Relaxed structures from a DFT study of an N vacancy near the interface of Si3N4 on the polar faces of GaN

They can include metastable forms and reference structures, such as a clean host or a free molecule. Learned potentials proposed many of the starting structures, and made any amorphous part.

A periodic cell (Ga150H42N291Si100, charge +2, net moment 1 μB), relaxed in HSE06:
583
Lattice="11.0371 11.4701 0 -11.9201 11.4701 0 -0.2932 -0.2245 23.9293" pbc="T T T"
H -4.231 10.303 0.027
H 7.284 10.277 0.017
N 9.72 12.697 0.441
N 0.029 6.627 0.536
N -1.764 12.7 0.453
N -0.419 18.101 0.554
N -2.299 4.401 0.676
N -2.739 15.877 0.691
N 0.761 3.563 0.833
N 2.166 8.858 0.833
N -0.942 9.636 0.79
N -7.175 11.085 0.779
N 4.302 11.097 0.752
N -4.927 13.435 0.822
N 6.553 13.436 0.809
N -8.08 14.181 0.84
N 3.398 14.187 0.829
N 0.315 15.035 0.844
N -5.789 16.451 0.767
N 5.687 16.452 0.754
N 1.723 20.326 0.849
N -1.381 21.104 0.801
N 3.057 5.775 0.885
N -3.174 7.357 0.928
N -6.215 8.078 0.905
N 5.267 8.08 0.9
N -10.233 11.899 0.866
N 1.242 11.904 0.857
N 2.609 17.247 0.888
N -3.614 18.828 0.939
N -4.063 10.401 1.015
N 7.422 10.398 1.007
Ga 8.298 13.968 1.249
Ga -2.249 10.969 1.326
Ga 9.234 10.972 1.327
Ga -3.184 13.969 1.263
Ga 0.404 1.679 1.362
Ga -0.529 4.873 1.41
Ga 4.752 6.264 1.421
Ga 1.781 7.03 1.364
Ga -1.344 7.839 1.35
Ga 0.84 10.182 1.391
Ga 6.09 11.738 1.434
Ga 2.934 12.374 1.447
Ga -0.041 13.148 1.368
Ga -6.23 14.643 1.416
Ga 5.251 14.643 1.405
Ga -0.973 16.344 1.428
Ga 4.309 17.732 1.418
Ga 1.338 18.5 1.379
Ga -1.789 19.313 1.369
Ga 0.4 21.652 1.407
Ga 2.582 4.082 1.467
Ga -3.633 5.561 1.452
Ga -7.562 9.337 1.503
Ga 3.917 9.344 1.481
Ga -5.391 11.74 1.455
Ga -8.544 12.37 1.46
Ga 2.139 15.553 1.47
Ga -4.077 17.032 1.467
Ga -4.48 8.613 1.566
Ga 6.999 8.615 1.57
N 0.356 1.742 3.342
N -0.511 4.832 3.333
N -1.371 7.846 3.313
N -2.258 10.939 3.304
N 9.223 10.938 3.307
N -0.087 13.213 3.344
N -3.121 13.978 3.28
N 8.359 13.974 3.268
N -0.952 16.305 3.349
N -1.814 19.318 3.33
N 2.571 3.999 3.41
N -3.602 5.548 3.374
N 4.819 6.317 3.392
N 1.693 7.089 3.351
N -7.569 9.365 3.423
N 3.912 9.366 3.404
N 0.815 10.123 3.364
N -5.386 11.666 3.409
N 6.095 11.663 3.393
N -8.442 12.418 3.412
N 3.037 12.418 3.398
N -6.264 14.733 3.377
N 5.214 14.732 3.366
N 2.128 15.471 3.413
N -4.042 17.02 3.39
N 4.374 17.787 3.39
N 1.249 18.561 3.365
N 0.373 21.593 3.381
N -4.474 8.612 3.469
N 7.006 8.613 3.474
Ga 6.573 13.464 3.948
Ga 0.803 3.51 3.996
Ga -2.266 4.267 3.977
Ga 3.025 5.806 3.978
Ga -0.05 6.6 4.013
Ga -3.124 7.333 4.014
Ga 2.124 8.861 4.016
Ga -0.946 9.645 3.976
Ga -4.021 10.427 4.011
Ga 7.457 10.429 4.009
Ga 4.348 11.157 4.048
Ga -10.236 11.923 3.99
Ga 1.244 11.92 3.98
Ga -1.828 12.706 3.996
Ga 9.652 12.708 3.995
Ga -4.906 13.467 3.961
Ga -8.017 14.205 4.032
Ga 3.463 14.203 4.023
Ga 0.362 14.98 4.002
Ga -2.707 15.739 3.992
Ga -5.816 16.5 4.027
Ga 5.664 16.5 4.016
Ga 2.584 17.277 3.983
Ga -0.492 18.072 4.028
Ga -3.568 18.804 4.029
Ga 1.682 20.332 4.034
Ga -1.389 21.118 3.989
Ga -6.247 8.083 4.061
Ga 5.228 8.085 4.057
Ga -7.132 11.158 4.063
N -2.259 4.273 5.931
N 3.027 5.803 5.948
N -0.947 9.646 5.937
N -4.905 13.459 5.939
N 6.571 13.455 5.925
N -2.697 15.747 5.949
N -1.381 1.221 5.963
N 0.813 3.509 5.955
N -5.359 5.033 5.96
N -0.062 6.58 5.962
N -3.131 7.342 5.957
N -6.248 8.096 5.997
N 5.23 8.094 5.995
N -9.346 8.875 5.988
N 2.134 8.872 5.967
N -4.02 10.414 5.964
N 7.459 10.415 5.966
N -7.129 11.161 6.009
N 4.348 11.157 5.995
N -10.228 11.926 5.97
N 1.251 11.926 5.957
N -1.824 12.694 5.962
N -8.012 14.213 5.985
N 3.466 14.211 5.976
N 0.369 14.983 5.962
N -5.797 16.502 5.973
N 2.581 17.278 5.956
N -0.504 18.056 5.98
N -3.572 18.814 5.978
N -1.388 21.116 5.956
Ga 0.384 1.733 6.623
Ga -2.712 2.493 6.581
Ga 2.58 4.024 6.598
Ga -0.495 4.788 6.587
Ga -3.589 5.552 6.559
Ga -6.688 6.299 6.594
Ga 4.787 6.296 6.597
Ga 1.716 7.082 6.588
Ga -1.37 7.875 6.597
Ga -4.467 8.624 6.573
Ga 7.003 8.628 6.575
Ga -7.577 9.373 6.615
Ga 3.895 9.371 6.605
Ga 0.813 10.148 6.611
Ga -10.666 10.154 6.628
Ga -2.258 10.909 6.609
Ga 9.219 10.913 6.615
Ga -5.352 11.681 6.601
Ga 6.12 11.681 6.593
Ga -8.469 12.437 6.622
Ga 3.009 12.432 6.61
Ga -0.057 13.198 6.616
Ga -3.151 13.963 6.591
Ga -6.241 14.712 6.597
Ga 5.239 14.713 6.582
Ga 2.143 15.492 6.591
Ga -0.933 16.263 6.599
Ga -4.03 17.019 6.573
Ga 1.273 18.556 6.604
Ga -1.812 19.348 6.611
N -2.714 2.495 8.538
N -0.481 4.788 8.542
N -3.593 5.565 8.499
N -6.684 6.291 8.546
N 1.724 7.083 8.534
N -1.363 7.901 8.549
N -4.473 8.628 8.52
N 6.997 8.63 8.528
N 3.894 9.355 8.549
N 5.235 14.708 8.538
N -4.025 17.031 8.522
N 0.394 1.727 8.602
N 2.584 4.018 8.561
N 4.798 6.281 8.551
N -7.579 9.361 8.56
N -10.661 10.148 8.617
N 0.821 10.145 8.586
N -2.257 10.909 8.573
N 9.22 10.906 8.589
N -5.359 11.671 8.568
N 6.11 11.665 8.561
N -8.468 12.438 8.582
N 3.011 12.432 8.569
N -0.046 13.195 8.593
N -3.148 13.975 8.552
N -6.241 14.705 8.556
N 2.146 15.487 8.554
N -0.913 16.275 8.566
N 1.273 18.562 8.561
N -1.806 19.375 8.582
Ga -2.267 4.301 9.123
Ga -5.342 5.018 9.149
Ga -0.048 6.597 9.135
Ga -3.136 7.352 9.116
Ga -6.232 8.084 9.131
Ga 5.228 8.078 9.129
Ga -2.691 15.768 9.14
Ga -3.591 18.828 9.103
Ga -1.386 1.233 9.195
Ga 0.839 3.516 9.238
Ga 3.019 5.797 9.198
Ga -9.331 8.865 9.227
Ga 2.134 8.854 9.213
Ga -4.027 10.396 9.185
Ga 7.443 10.404 9.188
Ga -7.147 11.149 9.171
Ga 4.324 11.137 9.168
Ga -1.825 12.695 9.191
Ga -4.911 13.452 9.198
Ga 6.558 13.451 9.18
Ga -8.016 14.223 9.214
Ga 3.469 14.213 9.194
Ga 0.404 14.976 9.221
Ga -5.784 16.484 9.159
Ga 2.582 17.268 9.184
Ga -0.491 18.079 9.165
Ga -0.926 9.674 9.276
Ga -10.205 11.921 9.284
Ga 1.274 11.905 9.269
Ga -1.373 21.152 9.285
N -2.273 4.338 11.05
N -3.123 7.372 11.034
N -3.592 18.849 11.038
N -1.408 1.24 11.139
N -5.332 4.988 11.107
N 3.021 5.798 11.149
N -0.05 6.627 11.057
N -6.219 8.05 11.072
N 5.238 8.036 11.07
N -7.18 11.106 11.11
N 4.285 11.082 11.11
N -1.844 12.713 11.137
N -2.663 15.819 11.084
N -5.745 16.451 11.125
N 2.566 17.269 11.134
N -0.509 18.138 11.141
N 0.838 3.526 11.239
N -9.313 8.839 11.197
N 2.145 8.824 11.175
N -4.038 10.392 11.159
N 7.43 10.397 11.168
N -4.894 13.441 11.179
N 6.558 13.432 11.153
N -8.008 14.231 11.175
N 3.47 14.215 11.154
N 0.402 14.988 11.22
N -0.918 9.736 11.315
N -10.191 11.898 11.271
N 1.288 11.886 11.255
N -1.372 21.198 11.419
Ga -2.699 2.567 11.693
Ga -0.512 4.863 11.651
Ga -3.596 5.621 11.713
Ga 4.811 6.239 11.706
Ga -6.673 6.259 11.686
Ga -1.377 7.888 11.73
Ga -4.462 8.582 11.7
Ga 6.969 8.597 11.677
Ga -7.514 9.299 11.732
Ga 3.924 9.272 11.735
Ga -5.422 11.629 11.719
Ga 6.03 11.635 11.714
Ga -3.112 14.039 11.719
Ga -0.895 16.341 11.67
Ga -4.011 17.076 11.686
Ga -1.877 19.373 11.714
Ga 1.68 7.043 11.816
Ga 3.057 12.423 11.848
Ga -0.073 13.165 11.829
Ga -6.239 14.682 11.779
Ga 5.235 14.691 11.758
Ga 1.271 18.536 11.816
Ga 0.359 1.716 11.851
Ga 2.611 4.051 11.924
Ga -2.338 10.994 11.851
Ga 9.112 11.023 11.891
Ga -8.412 12.44 11.857
Ga 2.177 15.501 11.861
Ga -10.521 10.118 12.018
Ga 0.931 10.093 12.002
H 0.215 1.509 13.393
H -8.129 12.592 13.45
H 3.316 12.595 13.439
H -0.214 12.969 13.374
N -2.53 2.952 13.544
N -0.679 5.187 13.587
N -3.394 5.766 13.634
N -6.505 6.115 13.591
N 5.065 6.058 13.605
N -1.471 7.803 13.628
N -4.475 8.265 13.591
N 6.923 8.263 13.57
N -5.81 11.458 13.551
N 5.655 11.499 13.55
N -2.879 14.457 13.578
N -3.572 17.317 13.583
N 1.405 7.104 13.742
N 4.045 8.648 13.741
N -7.334 8.746 13.745
N -0.854 16.601 13.686
N 2.955 4.272 13.803
N 2.455 15.714 13.761
N 1.193 18.6 13.762
N -2.884 11.478 13.935
N 8.574 11.483 13.945
N -6.338 14.589 13.871
N 5.105 14.622 13.868
H -0.373 15.72 13.924
H -0.014 4.521 14.007
N -9.887 9.814 13.959
N 1.561 9.786 13.961
Si -2.319 4.568 14.077
H 4.254 9.581 14.126
H -7.059 9.685 14.077
H -5.372 14.83 14.11
H 6.069 14.888 14.097
Si -2.587 16.065 14.119
Si -3.591 18.934 14.101
Si -3.062 7.405 14.151
Si -5.957 7.606 14.191
Si 5.457 7.583 14.202
Si -0.214 6.819 14.266
Si 4.065 16.124 14.313
Si -7.364 16.089 14.365
H 0.462 2.648 14.46
Si 2.378 8.313 14.484
Si -8.964 8.425 14.478
H -2.15 10.975 14.48
H 9.309 10.996 14.502
Si -4.509 11.184 14.621
Si 6.948 11.22 14.622
Si -6.327 12.792 14.569
Si 5.139 12.819 14.582
H -0.012 13.922 14.552
Si -3.069 13.185 14.713
Si 8.391 13.209 14.721
Si 0.192 17.713 14.747
N 0.563 3.386 15.159
N 0.114 14.693 15.212
Si 1.73 15.211 15.201
Si 2.182 3.905 15.275
Si -10.557 10.589 15.26
Si 0.889 10.551 15.261
N -4.657 12.858 15.255
N 6.802 12.874 15.284
N 1.078 12.223 15.516
N -10.383 12.262 15.511
N -2.268 4.307 15.742
N -0.808 10.603 15.7
N -1.223 22.094 15.671
N 2.93 14.15 15.811
N -8.542 14.206 15.845
N -2.641 15.81 15.775
N -3.363 19.403 15.767
N -1.37 1.825 15.905
N -5.765 7.634 15.906
N 5.733 7.642 15.903
N -2.998 7.849 15.857
N -4.879 10.174 15.925
N 6.596 10.188 15.908
N -7.253 11.925 15.902
N 4.214 11.917 15.911
N -0.384 6.772 16.016
N -1.85 13.25 15.958
N 4.131 16.327 16.04
N -7.208 16.294 16.091
N 1.307 16.772 16.141
N -0.776 18.209 16.075
Si -0.854 3.45 16.172
N -8.65 8.009 16.164
N 2.833 8.023 16.168
Si -1.303 14.847 16.227
Si -0.088 0.794 16.272
Si -0.548 12.224 16.307
Si -8.886 12.646 16.283
Si 2.575 12.593 16.293
H -2.435 5.087 16.363
N 1.955 5.245 16.407
Si -4.423 8.586 16.437
Si 7.066 8.617 16.407
H -2.781 16.582 16.412
Si -1.667 7.564 16.902
Si -7.076 7.928 16.902
Si 4.405 7.915 16.904
N -10.162 10.003 16.892
N 1.299 9.993 16.901
Si -6.192 10.866 16.921
Si 5.274 10.861 16.915
Si -2.075 19.061 16.883
Si -7.38 14.803 16.987
Si 3.992 14.852 16.977
H -5.501 13.51 17.067
H 5.894 13.624 17.06
Si 2.874 16.944 17.08
Si 3.45 5.386 17.207
Si 0.497 5.738 17.159
Si -0.35 10.162 17.322
Si -0.048 17.131 17.285
Si -0.774 21.664 17.3
N -7.224 9.569 17.516
N 4.266 9.562 17.523
N -0.405 4.203 17.612
Si -8.948 9.145 17.622
Si 2.528 9.136 17.603
N -6.228 13.813 17.718
N 5.154 13.879 17.72
N -0.846 15.6 17.674
H -4.667 6.046 17.84
H -5.084 17.505 17.803
N -9.322 12.822 17.924
N 2.103 12.837 17.916
N -1.582 20.368 17.929
N -0.127 0.305 17.993
N -1.172 8.886 17.953
N -0.583 11.753 18.025
N -2.075 6.413 18.092
N 4.083 6.688 18.099
N 7.123 8.779 18.119
N 2.816 15.531 18.074
N -2.499 17.893 18.059
N 3.538 18.163 18.071
N 3.507 3.996 18.204
N -4.393 8.759 18.15
N -5.072 11.583 18.18
N 6.394 11.616 18.151
H -9.861 12.079 18.342
H 1.583 12.089 18.349
N 0.607 6.733 18.592
H 8.314 13.597 18.649
N 0.171 18.168 18.634
Si -3.547 5.979 18.797
H -3.216 13.578 18.759
Si -3.983 17.452 18.778
Si -4.114 10.347 18.885
Si 7.371 10.384 18.854
Si -9.235 14.192 18.941
Si 2.15 14.218 18.922
Si -1.415 3.882 19.046
N -1.819 2.199 19.104
Si 5.431 12.763 19.129
Si -1.877 15.314 19.124
Si -6.024 12.743 19.158
N -2.286 13.641 19.161
N -3.127 4.409 19.328
N -9.38 8.826 19.34
N 2.118 8.836 19.331
N -3.563 15.893 19.341
Si -1.099 0.683 19.414
Si -0.908 6.499 19.38
Si -1.557 12.119 19.448
Si -1.369 17.977 19.406
N -2.505 10.646 19.511
N 8.986 10.673 19.47
Si -1.372 9.274 19.649
Si -1.811 20.768 19.63
Si -4.978 8.106 19.714
Si 6.509 8.136 19.693
Si 4.285 6.273 19.824
Si 3.813 17.73 19.799
Si 1.606 7.256 19.941
N 4.511 11.42 19.915
N 1.318 3.024 19.969
N -6.941 11.388 19.951
N 0.81 14.493 19.986
Si 1.165 18.725 19.985
N -0.546 4.962 20.076
N -8.081 13.744 20.107
N 3.349 13.803 20.06
N -1.012 16.441 20.101
N 4.959 16.362 20.116
N -3.984 6.841 20.247
N -6.595 7.904 20.231
N -6.488 16.367 20.178
N -4.418 18.332 20.214
N 2.575 5.857 20.268
N -1.585 7.754 20.325
N 4.906 7.931 20.251
N -4.847 9.733 20.317
N 6.634 9.769 20.281
N 5.934 13.945 20.347
N 2.119 17.318 20.302
N -2.037 19.247 20.312
Si -4.373 4.031 20.424
N -5.513 13.947 20.364
Si -4.816 15.519 20.444
N -9.777 11.783 20.499
N 1.686 11.795 20.49
Si 1.131 4.649 20.613
N -0.021 9.876 20.584
Si -9.761 10.06 20.579
Si 1.722 10.062 20.567
Si 0.669 16.121 20.644
N -0.47 21.356 20.58
Si 4.437 14.842 20.74
Si -6.697 9.729 20.796
Si 4.774 9.75 20.778
Si -8.142 12.188 20.801
Si 3.316 12.234 20.762
Si -7.02 14.825 20.761
N -0.482 0.929 21.129
Si 1.137 1.596 21.053
H -0.384 10.673 21.119
Si 0.672 13.056 21.073
H -0.828 22.172 21.094
N -0.936 12.378 21.163
N 0.697 7.349 21.546
Si -2.791 7.353 21.473
H 0.156 8.211 21.498
Si -3.245 18.842 21.467
H -0.301 19.693 21.51
N 0.239 18.83 21.565
N -8.341 9.875 21.663
N 3.14 9.89 21.651
Si -4.221 10.073 21.918
Si 7.25 10.103 21.892
N 7.93 11.751 22.135
N -4.124 4.292 22.158
N -3.558 11.731 22.161
N -4.56 15.777 22.176
N 0.776 4.82 22.32
N -3.286 8.722 22.321
N 8.174 8.744 22.299
N 0.314 16.299 22.342
N -1.936 6.01 22.358
N -5.955 10.127 22.397
N 5.526 10.169 22.366
N 3.627 12.425 22.437
N -7.404 15.093 22.415
N 4.065 15.109 22.396
N -2.388 17.501 22.365
Si -1.669 1.251 22.503
N 1.677 2.292 22.538
N -1.357 3.023 22.519
H -5.989 6.107 22.54
H -4.362 12.271 22.496
H 7.129 12.297 22.466
N -7.845 12.397 22.474
Si -2.124 12.713 22.523
N 1.227 13.775 22.541
N -1.807 14.494 22.526
H 5.477 6.11 22.565
Si -0.169 6.223 22.643
Si -0.625 17.705 22.669
Si -2.514 4.383 22.831
Si -2.958 15.862 22.848
Si 4.049 10.843 22.93
Si -6.14 16.186 22.947
Si 5.341 16.185 22.936
Si 0.38 3.344 23.042
Si -7.426 10.816 22.959
Si -8.492 13.864 23.05
Si 2.981 13.881 23.04
Si -0.075 14.815 23.056
H 1.924 8.633 23.742
H -1.305 9.397 23.701
H -1.734 20.866 23.712
H -3.518 7.297 23.85
H -6.469 7.911 23.817
H 5.02 7.902 23.812
H 1.485 20.105 23.759
H -3.956 18.752 23.859
